LiSb3O4Br2 (Amm2)

LiSb3O4Br2 was modelled from LiSb3O4Cl2 (Amm2; itself a constructed crystal) by replacing Cl by Br.

Method
HSE06: hybrid DFT (our DFT code), gave the structure
r2SCAN: meta-GGA DFT (our DFT code), relaxed for itself
SevenNet-l3i5+D3(BJ): machine-learned potential, relaxed for itself
r2SCAN+D4: meta-GGA DFT (our DFT code), relaxed for itself

Computing times, on virtual CPUs of a shared AMD EPYC server
Method | k-points | One run
HSE06 (our DFT code) | 5×6×6 | 65 s on 4 CPUs
r2SCAN (our DFT code) | 5×6×6 | 80 s on 1 CPU
r2SCAN+D4 (our DFT code) | 5×6×6 | 35 s on 1 CPU
rMGGAC (VASP) | 5×6×6 | not given
B1WC (VASP) | 3×3×3 | not given
SevenNet-l3i5+D3(BJ) | n/a | under 1 s on 1 CPU
One run is the wall time to compute the 10-atom cell from scratch, at fixed geometry with those k-points, plus any analysis of its bands, orbitals and charges, which differs between methods. Semilocal runs correct the energies, forces and stresses of B1WC (VASP) for a coarse k-mesh, and a single run's time leaves them out.

Spin-orbit coupling is left out of the properties listed below, though the crystal holds Sb. The formation energy's elemental references include the Br2 molecule.

Structure
The crystal is orthorhombic (Amm2). Its primitive cell in POSCAR format:
LiSb3O4Br2
1.0
5.3265 0 0
0 2.6683 6.1902
0 -2.6683 6.1902
Li O Br Sb
1 4 2 3
Direct
0 0.0056 0.0056
0.7431 0.8081 0.3233
0.2569 0.3233 0.8081
0.2569 0.8081 0.3233
0.7431 0.3233 0.8081
0 0.3041 0.3041
0.5 0.8166 0.8166
0 0.6526 0.6526
0.5 0.4771 0.4771
0.5 0.1513 0.1513

Li has 4 Br at 3.55 to 3.65 and 4 O at 2.08 Å.

Properties
Property | HSE06 | r2SCAN | SevenNet-l3i5+D3(BJ) | r2SCAN+D4
Band gap (eV) | 2.55 | 2.03 | n/a | 2.01
Formation energy (eV/atom) | −1.286 | −1.419 | −1.438 | −1.467
Volume per atom (Å³) | 17.60 | 17.63 | 17.15 | 17.32
Mean static permittivity | n/a | n/a | n/a | 38.5
Bulk modulus (GPa) | 46 | 53 | 55 | n/a
Harmonic-mean electron mass (m_e) | n/a | 0.568 | n/a | 0.580

In HSE06 the gap is indirect.

Stability
At 0 K, PBEsol in our DFT code finds no imaginary vibration at the zone centre.